Relaxed surfaces of YRu6As4 (P-6m2)

Miller indices refer to the conventional cell with roughly a = 7.2 Å, c = 3.9 Å. A slab's termination, or an adsorbate's site, needn't be the most stable one. Unless it was free, the lattice is the bulk crystal's, which may come from another functional.

A (20-21) slab (12 As, 18 Ru and 3 Y atoms), relaxed in RPBE with the first 16 atoms held:
33
Lattice="7.2036 0 0 3.6018 9.9567 0 0 0 21.6028" pbc="T T F"
As 7.204 2.633 6.38
Ru 7.204 0.203 6.661
Ru 5.831 4.622 7.026
Ru 8.576 4.622 7.026
Ru 7.204 7.127 6.989
Y 3.602 6.852 7.382
As 5.68 9.138 7.39
As 8.727 9.138 7.39
Ru 2.17 1.753 7.56
Ru 5.034 1.753 7.56
As 3.602 3.868 7.619
As 7.204 5.63 8.831
Ru 7.204 3.081 8.906
Ru 3.602 0.279 9.294
Ru 5.77 7.66 9.401
Ru 8.637 7.66 9.401
Y 3.602 9.939 9.593
Ru 2.179 4.813 9.757
Ru 5.024 4.813 9.757
As 2.065 2.29 9.945
As 5.139 2.29 9.945
As 3.602 6.879 10.268
Ru 7.204 6.108 11.317
As 7.204 8.681 11.366
Ru 3.602 3.31 11.714
Ru 2.197 0.776 11.781
Ru 5.007 0.776 11.781
Y 7.204 3.077 11.913
Ru 4.988 7.844 12.045
Ru 9.42 7.844 12.045
As 2.072 5.314 12.303
As 5.131 5.314 12.303
As 3.602 9.903 12.648

A (20-21) slab (12 As, 18 Ru and 3 Y atoms), relaxed in RPBE with the first 17 atoms held:
33
Lattice="7.2036 0 0 3.6018 9.9567 0 0 0 21.6028" pbc="T T F"
As 3.602 9.92 6.417
As 2.076 5.329 6.779
As 5.128 5.329 6.779
Ru 4.991 7.865 7.038
Ru 9.417 7.865 7.038
Y 7.204 3.101 7.195
Ru 2.193 0.781 7.309
Ru 5.01 0.781 7.309
Ru 3.602 3.294 7.392
As 7.204 8.691 7.734
Ru 7.204 6.125 7.777
As 3.602 6.961 8.831
As 2.051 2.254 9.169
As 5.153 2.254 9.169
Ru 2.187 4.839 9.288
Ru 5.017 4.839 9.288
Y 0 0 9.461
Ru 5.768 7.696 9.724
Ru 8.639 7.696 9.724
Ru 3.602 0.159 9.756
Ru 7.204 3.136 10.187
As 7.204 5.632 10.187
Ru 2.179 1.732 11.508
Ru 5.025 1.732 11.508
As 3.602 3.858 11.492
Y 3.602 6.856 11.715
As 5.685 9.137 11.746
As 8.723 9.137 11.746
Ru 5.836 4.636 12.055
Ru 8.572 4.636 12.055
Ru 7.204 7.075 12.086
Ru 7.204 0.206 12.448
As 7.204 2.63 12.685

A (20-21) slab with H added as an adsorbate (12 As, 1 H, 18 Ru and 3 Y atoms), relaxed in RPBE with the first 17 atoms held:
34
Lattice="7.2036 0 0 3.6018 9.9567 0 0 0 21.6028" pbc="T T F"
As 3.602 9.92 6.417
As 2.076 5.329 6.779
As 5.128 5.329 6.779
Ru 4.991 7.865 7.038
Ru 9.417 7.865 7.038
Y 7.204 3.101 7.195
Ru 2.193 0.781 7.309
Ru 5.01 0.781 7.309
Ru 3.602 3.294 7.392
As 7.204 8.691 7.734
Ru 7.204 6.125 7.777
As 3.602 6.961 8.831
As 2.051 2.254 9.169
As 5.153 2.254 9.169
Ru 2.187 4.839 9.288
Ru 5.017 4.839 9.288
Y 0 0 9.461
Ru 5.768 7.702 9.714
Ru 8.63 7.689 9.716
Ru 3.61 0.166 9.751
Ru 7.208 3.133 10.177
As 7.193 5.636 10.228
Ru 2.17 1.724 11.505
Ru 5.024 1.734 11.504
As 3.584 3.845 11.479
Y 3.634 6.833 11.734
As 8.711 9.106 11.743
As 5.672 9.156 11.727
Ru 5.802 4.588 12.106
Ru 8.57 4.624 12.063
Ru 7.169 7.117 12.115
Ru 7.182 0.181 12.442
As 7.208 2.598 12.671
H 5.778 6.164 12.94

A (20-21) slab with H added as an adsorbate (12 As, 1 H, 18 Ru and 3 Y atoms), relaxed in RPBE with the first 17 atoms held:
34
Lattice="7.2036 0 0 3.6018 9.9567 0 0 0 21.6028" pbc="T T F"
As 3.602 9.92 6.417
As 2.076 5.329 6.779
As 5.128 5.329 6.779
Ru 4.991 7.865 7.038
Ru 9.417 7.865 7.038
Y 7.204 3.101 7.195
Ru 2.193 0.781 7.309
Ru 5.01 0.781 7.309
Ru 3.602 3.294 7.392
As 7.204 8.691 7.734
Ru 7.204 6.125 7.777
As 3.602 6.961 8.831
As 2.051 2.254 9.169
As 5.153 2.254 9.169
Ru 2.187 4.839 9.288
Ru 5.017 4.839 9.288
Y 0 0 9.461
Ru 3.601 0.165 9.735
Ru 5.771 7.692 9.715
Ru 8.635 7.692 9.713
Ru 7.204 3.137 10.184
As 7.202 5.639 10.23
Ru 2.175 1.715 11.504
Ru 5.023 1.722 11.503
As 3.595 3.848 11.493
Y 3.599 6.838 11.723
As 5.69 9.131 11.733
As 8.71 9.134 11.729
Ru 5.828 4.582 12.116
Ru 8.575 4.592 12.113
Ru 7.209 7.133 12.117
Ru 7.2 0.131 12.457
As 7.202 2.543 12.646
H 7.155 5.551 13.071

A (20-21) slab with H added as an adsorbate (12 As, 1 H, 18 Ru and 3 Y atoms), relaxed in RPBE with the first 17 atoms held:
34
Lattice="7.2036 0 0 3.6018 9.9567 0 0 0 21.6028" pbc="T T F"
As 3.602 9.92 6.417
As 2.076 5.329 6.779
As 5.128 5.329 6.779
Ru 4.991 7.865 7.038
Ru 9.417 7.865 7.038
Y 7.204 3.101 7.195
Ru 2.193 0.781 7.309
Ru 5.01 0.781 7.309
Ru 3.602 3.294 7.392
As 7.204 8.691 7.734
Ru 7.204 6.125 7.777
As 3.602 6.961 8.831
As 2.051 2.254 9.169
As 5.153 2.254 9.169
Ru 2.187 4.839 9.288
Ru 5.017 4.839 9.288
Y 0 0 9.461
Ru 3.602 0.183 9.726
Ru 5.765 7.705 9.724
Ru 8.643 7.705 9.724
Ru 7.204 3.136 10.175
As 7.204 5.637 10.195
Ru 2.178 1.753 11.526
Ru 5.026 1.753 11.526
As 3.602 3.881 11.483
As 5.732 9.177 11.729
As 8.675 9.177 11.729
Y 3.602 6.916 11.768
Ru 5.836 4.635 12.056
Ru 8.572 4.635 12.056
Ru 7.204 7.115 12.071
Ru 7.204 0.109 12.484
As 7.204 2.607 12.665
H 3.602 8.707 13.437

A (20-21) slab (20 As, 30 Ru and 5 Y atoms), relaxed in r2SCAN with the first 16 atoms held:
55
Lattice="7.126 0 0 3.563 9.838 0 0 0 26.3296" pbc="T T F"
As 2.022 2.224 11.147
As 5.104 2.224 11.147
As 3.563 6.882 11.47
Ru 7.126 6.03 12.529
As 7.126 8.548 12.456
Ru 3.563 3.261 12.912
Ru 2.146 0.714 13.021
Ru 4.98 0.714 13.021
Y 7.126 2.983 13.257
Ru 4.961 7.764 13.429
Ru 9.291 7.764 13.429
As 2.022 5.207 13.55
As 5.104 5.207 13.55
As 7.126 0.027 13.874
As 3.563 1.693 14.859
Ru 7.126 9.013 14.932
As 7.126 2.626 7.672
Ru 7.126 0.216 7.872
Ru 7.126 7.026 8.248
Ru 5.773 4.62 8.286
Ru 8.479 4.62 8.286
Y 3.563 6.787 8.578
As 5.61 9.042 8.592
As 8.642 9.042 8.592
Ru 2.153 1.741 8.794
Ru 4.973 1.741 8.794
As 3.563 3.83 8.841
Ru 7.126 3.101 10.117
As 7.126 5.568 10.125
Ru 3.563 0.198 10.502
Ru 5.701 7.593 10.59
Ru 8.551 7.593 10.59
Y 0 0 10.769
Ru 2.178 4.764 10.974
Ru 4.948 4.764 10.974
Ru 2.153 3.71 15.423
Ru 4.973 3.71 15.423
Ru 3.563 6.251 15.363
Y 7.126 5.965 15.695
Ru 1.41 0.91 15.829
Ru 5.716 0.91 15.829
As 5.09 8.226 15.95
As 9.162 8.226 15.95
As 7.126 2.967 16.24
Ru 3.563 2.209 17.334
As 3.563 4.731 17.372
Ru 3.563 9.262 17.73
Ru 4.957 6.757 17.793
Ru 9.295 6.757 17.793
Y 7.126 9.052 17.914
Ru 5.768 3.902 18.04
Ru 8.484 3.902 18.04
As 1.514 1.412 18.314
As 5.612 1.412 18.314
As 7.126 5.938 18.671

A (21-30) slab (40 As, 60 Ru and 10 Y atoms), relaxed in r2SCAN with the first 40 atoms held:
110
Lattice="7.6617 0 0 0 18.8537 0 0 0 26.9627" pbc="T T F"
Ru 0 16.45 11.4
Ru 3.831 16.45 11.4
Ru 1.915 4.3 11.534
Ru 5.746 4.3 11.534
As 1.915 11.939 11.633
As 5.746 11.939 11.633
As 0 2.693 11.843
As 3.831 2.693 11.843
Ru 0 10.245 11.813
Ru 3.831 10.245 11.813
Ru 0 0.239 12.315
Ru 3.831 0.239 12.315
Ru 1.915 8.356 12.939
Ru 5.746 8.356 12.939
As 1.915 15.759 12.957
As 5.746 15.759 12.957
As 1.915 5.969 13.271
As 5.746 5.969 13.271
Ru 1.915 2.158 13.388
Ru 5.746 2.158 13.388
Y 0 13.467 13.398
Y 3.831 13.467 13.398
Ru 0 4.33 13.732
Ru 3.831 4.33 13.732
Ru 1.915 11.033 13.866
Ru 5.746 11.033 13.866
As 1.915 18.672 13.966
As 5.746 18.672 13.966
Ru 0 16.978 14.146
Ru 3.831 16.978 14.146
As 0 9.427 14.175
As 3.831 9.427 14.175
Ru 0 6.972 14.648
Ru 3.831 6.972 14.648
As 1.915 3.639 15.289
As 5.746 3.639 15.289
Ru 1.915 15.089 15.271
Ru 5.746 15.089 15.271
As 1.915 12.703 15.603
As 5.746 12.703 15.603
As 1.918 2.361 8.295
As 5.744 2.361 8.295
As 3.831 15.895 8.31
Ru 0 6.668 8.431
As 1.99 11.379 8.527
As 5.672 11.379 8.527
Ru 2.479 13.792 8.543
Ru 5.182 13.792 8.543
Ru 2.421 7.567 8.818
Ru 5.241 7.567 8.818
Y 0 0.181 8.939
Y 3.831 0.165 8.936
Ru 0 9.112 9.132
As 1.931 5.164 9.232
As 5.731 5.164 9.232
Ru 3.831 9.797 9.185
As 0 14.667 9.316
Ru 1.726 16.374 9.254
Ru 5.935 16.374 9.254
Ru 0 3.501 9.476
Ru 3.831 3.456 9.482
Ru 0 12.279 9.772
Ru 3.831 12.368 10.104
Ru 1.907 1.63 10.62
Ru 5.755 1.63 10.62
As 1.917 8.996 10.659
As 5.745 8.996 10.659
Ru 1.976 14.297 10.976
Ru 5.685 14.297 10.976
As 1.913 18.068 10.972
As 5.749 18.068 10.972
Y 0 6.668 11.136
Y 3.831 6.619 11.155
Y 0 1.302 15.668
Ru 1.908 8.929 15.8
Ru 5.754 8.929 15.8
Y 3.831 1.335 15.853
Ru 3.831 11.047 16.005
Ru 0 11.07 16.015
Ru 1.964 17.81 16.208
Ru 5.698 17.81 16.208
As 1.972 6.548 16.251
As 5.689 6.548 16.251
As 3.831 16.04 16.369
Ru 3.831 4.73 16.462
Ru 0 4.995 16.512
As 0 16.131 16.501
Ru 3.831 13.629 16.861
Ru 0 13.697 16.903
Ru 1.685 3.033 17.64
Ru 5.977 3.033 17.64
Y 0 8.002 17.842
As 1.883 10.397 17.79
As 5.778 10.397 17.79
Y 3.831 8.168 17.918
As 1.724 0.625 18.015
As 5.938 0.625 18.015
Ru 2.049 15.753 18.015
Ru 5.613 15.753 18.015
Ru 3.831 17.734 18.136
Ru 0 17.804 18.166
Ru 2.133 5.658 18.439
Ru 5.529 5.658 18.439
Ru 3.831 11.633 18.598
Ru 0 11.676 18.645
As 1.912 13.439 18.671
As 5.749 13.439 18.671
Ru 3.831 1.429 18.773
As 3.831 3.868 18.78
As 0 4.49 18.876

A (10-11) slab (16 As, 24 Ru and 4 Y atoms), relaxed in r2SCAN with the first 18 atoms held:
44
Lattice="7.126 0 0 3.563 7.2636 0 0 0 27.9987" pbc="T T F"
As 2.022 2.002 11.596
As 5.104 2.002 11.596
As 7.126 5.516 11.669
Ru 4.961 4.454 12.329
Ru 9.291 4.454 12.329
Ru 5.709 7.221 12.865
Ru 8.543 7.221 12.865
As 3.563 6.291 13.443
Ru 3.563 2.396 13.606
Y 7.126 2.02 13.839
Ru 7.126 5.136 14.16
As 3.563 0.273 14.924
As 2.022 4.022 14.851
As 5.104 4.022 14.851
Ru 4.961 6.474 15.583
Ru 9.291 6.474 15.583
Ru 2.146 1.978 16.12
Ru 4.98 1.978 16.12
Ru 7.126 1.176 7.876
As 5.532 7.254 8.367
As 8.72 7.254 8.367
As 7.126 3.469 8.454
Ru 2.135 2.343 9.239
Ru 4.991 2.343 9.239
Ru 5.734 5.197 9.592
Ru 8.518 5.197 9.592
As 3.563 4.271 10.007
Ru 3.563 0.306 10.329
Y 3.563 7.214 10.594
Ru 7.126 3.138 10.931
As 7.126 1.076 16.671
Ru 3.563 4.354 16.845
Y 7.126 4.052 17.093
Ru 7.126 7.222 17.452
As 5.097 6.091 18.027
As 9.155 6.091 18.027
As 3.563 2.3 18.322
Ru 1.336 1.326 18.807
Ru 5.79 1.326 18.807
Ru 2.138 4.102 19.309
Ru 4.988 4.102 19.309
Ru 3.563 6.396 19.836
As 7.126 3.144 19.977
Y 7.126 6.265 20.086

A (21-31) slab (24 As, 36 Ru and 6 Y atoms), relaxed in r2SCAN with the first 25 atoms held:
66
Lattice="8.0905 0 0 0.4896 10.4519 0 0 0 27.3331" pbc="T T F"
As 7.673 7.712 11.534
Ru 2.721 5.548 11.635
Ru 5.535 6.31 11.714
Ru 3.287 10.262 12.043
As 4.501 4.001 12.128
Y 1.814 2.723 12.639
Ru 1.721 7.965 12.924
Ru 7.107 1.45 13.243
As 4.952 0.147 13.303
Ru 6.766 4.346 13.278
As 0.94 5.547 13.258
As 1.397 10.435 13.526
Ru 4.535 8.271 13.627
Ru 7.349 9.034 13.706
Ru 4.611 2.533 14.035
As 6.315 6.725 14.12
Y 3.628 5.446 14.631
Ru 3.045 0.236 14.917
Ru 0.83 4.173 15.235
As 6.766 2.87 15.295
Ru 0.49 7.069 15.27
As 2.754 8.27 15.25
As 2.721 2.707 15.519
Ru 5.859 0.543 15.619
Ru 0.582 1.305 15.698
Ru 7.144 0.269 7.935
As 1.365 9.158 8.19
Ru 7.754 4.543 8.293
Y 6.71 7.709 8.85
Ru 6.599 2.356 9.021
As 5.193 0.035 9.231
As 1.871 5.14 9.236
Ru 3.937 6.507 9.348
As 5.741 4.967 9.433
Ru 3.482 9.353 9.37
Ru 0.946 2.93 9.779
Ru 3.761 3.579 9.86
Ru 1.38 7.466 9.939
As 2.697 1.281 10.076
Y 8.041 0.02 10.667
Ru 7.964 5.229 10.935
Ru 5.037 1.564 11.228
Ru 5.753 9.157 11.249
As 7.216 2.846 11.345
As 3.591 7.88 11.313
Ru 6.397 5.254 16.05
As 8.139 9.427 16.117
Y 5.454 8.127 16.686
Ru 4.928 2.93 16.905
As 4.061 0.497 17.144
Ru 2.583 6.942 17.247
As 0.509 5.617 17.331
Ru 2.262 9.822 17.258
Ru 2.436 4.015 17.52
As 4.444 5.385 17.536
Ru 7.709 3.296 17.65
Ru 8.25 8.022 18.095
As 1.434 1.788 18.198
Y 6.781 0.547 18.438
Ru 6.569 5.745 18.732
Ru 3.801 1.918 19.041
Ru 4.472 9.721 19.132
As 5.866 3.375 19.229
As 2.341 8.386 19.222
Ru 4.325 6.984 19.382
As 6.36 8.223 19.601

A (30-31) slab (24 As, 36 Ru and 6 Y atoms), relaxed in r2SCAN with the first 26 atoms held:
66
Lattice="7.126 0 0 3.563 13.0447 0 0 0 26.7893" pbc="T T F"
Ru 7.126 6.235 11.275
Ru 4.961 8.105 11.841
Ru 9.291 8.105 11.841
As 3.563 10.253 11.89
Ru 3.563 3.584 12.162
As 2.022 5.615 12.43
As 5.104 5.615 12.43
Y 7.126 3.375 12.552
As 7.126 12.072 12.552
Ru 2.146 1.101 12.737
Ru 4.98 1.101 12.737
Ru 7.126 9.61 13.087
As 7.126 0.583 13.702
Ru 4.961 11.48 13.653
Ru 9.291 11.48 13.653
Ru 3.563 6.959 13.974
As 5.104 8.99 14.242
As 9.148 8.99 14.242
As 3.563 2.402 14.364
Y 7.126 6.75 14.364
Ru 2.146 4.476 14.55
Ru 4.98 4.476 14.55
Ru 7.126 12.985 14.899
Ru 1.398 1.811 15.465
Ru 5.728 1.811 15.465
As 7.126 3.958 15.515
Ru 7.125 0.373 8.314
Ru 7.109 9.851 8.742
As 5.49 11.999 8.801
As 8.758 12 8.804
As 7.127 5.232 8.991
Y 3.562 9.627 9.088
Ru 5.777 7.418 9.186
Ru 8.475 7.418 9.187
Ru 7.127 2.66 9.411
As 3.563 6.761 9.887
Ru 2.127 4.683 10.16
Ru 5 4.682 10.16
Ru 3.564 0.189 10.309
As 2.068 2.203 10.532
As 5.057 2.204 10.532
As 7.126 8.682 10.81
Ru 5.703 10.767 10.914
Ru 8.545 10.761 10.913
Y 3.561 12.987 10.921
Ru 3.609 10.373 15.847
As 9.165 12.397 16.023
As 5.076 12.448 16.06
As 3.553 5.829 16.226
Y 6.992 10.193 16.178
Ru 4.979 7.86 16.412
Ru 9.264 7.883 16.393
Ru 3.563 3.351 16.694
Ru 5.717 5.111 17.109
Ru 8.518 5.115 17.119
As 7.1 7.09 17.46
Ru 7.095 0.804 17.601
Y 3.617 0.636 17.794
As 1.517 2.772 17.828
As 5.611 2.78 17.853
As 3.959 9.273 18.103
Ru 8.624 9.21 18.247
Ru 4.97 11.463 18.202
Ru 9.391 11.459 18.196
Ru 6.28 8.958 18.766
As 7.118 11.174 19.308

A (30-31) slab (24 As, 36 Ru and 6 Y atoms), relaxed in r2SCAN with the first 26 atoms held:
66
Lattice="7.126 0 0 3.563 13.0447 0 0 0 25.9019" pbc="T T F"
As 7.126 0.583 11.003
Ru 4.961 11.48 10.953
Ru 9.291 11.48 10.953
Ru 3.563 6.959 11.275
As 5.104 8.99 11.542
As 9.148 8.99 11.542
As 3.563 2.402 11.665
Y 7.126 6.75 11.665
Ru 2.146 4.476 11.85
Ru 4.98 4.476 11.85
Ru 7.126 12.985 12.2
Ru 1.398 1.811 12.766
Ru 5.728 1.811 12.766
As 7.126 3.958 12.815
Ru 3.563 10.335 13.087
As 5.104 12.365 13.355
As 9.148 12.365 13.355
As 3.563 5.777 13.477
Y 7.126 10.125 13.477
Ru 2.146 7.851 13.662
Ru 4.98 7.851 13.662
Ru 3.563 3.315 14.012
Ru 5.728 5.186 14.578
Ru 8.524 5.186 14.578
As 7.126 7.333 14.627
Ru 7.126 0.665 14.899
Ru 3.563 0.004 7.828
As 2.187 2.15 7.874
As 4.939 2.149 7.874
As 7.126 8.785 8.004
Y 3.563 12.985 8.179
Ru 5.758 10.827 8.314
Ru 8.494 10.827 8.314
Ru 7.126 6.474 8.755
As 3.563 10.162 9.025
Ru 4.985 8.104 9.308
Ru 9.267 8.104 9.308
Ru 3.563 3.571 9.467
As 2.056 5.585 9.645
As 5.069 5.585 9.645
Y 7.126 3.387 9.85
Ru 2.138 1.098 10.026
Ru 4.988 1.097 10.026
As 7.126 12.054 9.969
Ru 7.126 9.633 10.374
As 1.536 2.728 15.144
As 5.59 2.728 15.144
Y 3.563 0.394 15.373
As 3.563 9.172 15.358
Ru 4.971 11.223 15.477
Ru 9.28 11.223 15.477
Ru 3.563 6.686 15.818
Ru 5.714 8.488 16.29
Ru 8.538 8.488 16.29
As 7.126 10.484 16.512
Ru 7.126 4.081 16.705
Y 3.563 3.902 16.946
As 5.609 6.097 16.948
As 8.643 6.097 16.948
As 3.563 12.755 17.134
Ru 1.42 1.659 17.236
Ru 5.706 1.659 17.236
Ru 3.563 10.478 17.641
Ru 5.791 12.027 17.876
Ru 8.461 12.027 17.876
As 3.563 1.109 18.296

A (11-22) slab (28 As, 42 Ru and 7 Y atoms), relaxed in r2SCAN:
77
Lattice="8.0905 0 0 0 12.3426 0 0 0 27.4551" pbc="T T F"
As 0.943 11.066 7.733
Ru 1.034 1.114 7.872
Ru 4.388 9.332 8.345
As 3.059 2.031 8.685
As 7.239 2.281 8.688
Ru 7.165 9.85 8.739
Y 3.013 6.354 8.873
Ru 3.028 11.837 8.875
Ru 1.88 9.479 9.342
As 5.793 5.148 9.37
Ru 5.854 7.533 9.424
As 5.393 11.257 9.476
Ru 5.259 1.308 9.637
Ru 1.141 3.214 9.801
Ru 4.013 3.764 10.225
As 0.018 8.17 10.235
Ru 7.999 5.689 10.416
Y 8.047 12.294 10.351
As 4.012 8.536 10.521
Ru 2.829 1.273 11.045
Ru 6.775 3.32 10.987
As 2.687 11.185 11.159
As 2.214 4.971 11.298
Ru 2.107 7.38 11.355
Ru 6.249 9.522 11.367
As 4.958 2.075 12.004
Ru 0.903 9.855 12.042
Ru 5 11.918 11.96
As 0.901 2.331 12.07
Y 4.929 6.116 12.067
Ru 7.742 7.425 12.681
Ru 3.747 9.484 12.732
As 7.638 5.009 12.767
As 7.214 11.199 13.02
Ru 7.107 1.256 13.073
Ru 3.067 3.317 13.054
Ru 5.859 3.696 13.728
Ru 1.814 5.736 13.728
As 1.814 8.228 13.728
As 5.859 8.501 13.728
Y 1.814 12.333 13.728
Ru 4.611 1.256 14.382
Ru 0.561 3.317 14.401
As 4.504 11.199 14.435
As 4.08 5.009 14.688
Ru 7.971 9.484 14.723
Ru 3.976 7.425 14.774
As 2.727 2.331 15.385
Y 6.789 6.116 15.388
Ru 2.725 9.855 15.413
As 6.761 2.075 15.451
Ru 6.719 11.918 15.495
Ru 1.521 7.38 16.1
Ru 5.469 9.522 16.088
As 1.414 4.971 16.157
As 0.941 11.185 16.296
Ru 0.799 1.273 16.41
Ru 4.943 3.32 16.468
As 7.706 8.536 16.934
Ru 3.72 5.689 17.039
Y 3.671 12.294 17.104
Ru 7.706 3.764 17.23
As 3.61 8.17 17.22
Ru 2.487 3.214 17.654
Ru 6.46 1.308 17.818
Ru 5.865 7.533 18.031
As 6.325 11.257 17.98
As 5.925 5.148 18.086
Ru 1.747 9.479 18.113
Y 0.614 6.354 18.582
Ru 0.6 11.837 18.58
Ru 4.554 9.85 18.716
As 0.569 2.031 18.77
As 4.48 2.281 18.767
Ru 7.33 9.332 19.11
Ru 2.594 1.114 19.584
As 2.685 11.066 19.722

A (10-10) slab (8 As, 12 Ru and 2 Y atoms), relaxed in r2SCAN with the first 9 atoms held:
22
Lattice="3.8309 0 0 0 7.126 0 0 0 26.3314" pbc="T T F"
As 0 3.563 10.874
As 1.915 0 11.151
Ru 0 1.398 12.124
Ru 0 5.728 12.124
Ru 1.915 3.563 12.51
As 1.915 1.541 13.821
As 1.915 5.585 13.821
Ru 0 0 14.546
Y 0 3.563 14.988
As 1.915 2.148 7.652
As 1.915 4.979 7.652
Ru 0 3.563 8.437
Y 0 0 8.805
Ru 1.915 2.138 10.064
Ru 1.915 4.988 10.064
Ru 1.915 1.446 16.222
Ru 1.915 5.681 16.222
As 0 0 16.994
As 1.915 3.563 17.449
Ru 0 2.167 18.094
Ru 0 4.959 18.094
Ru 1.915 0 18.498
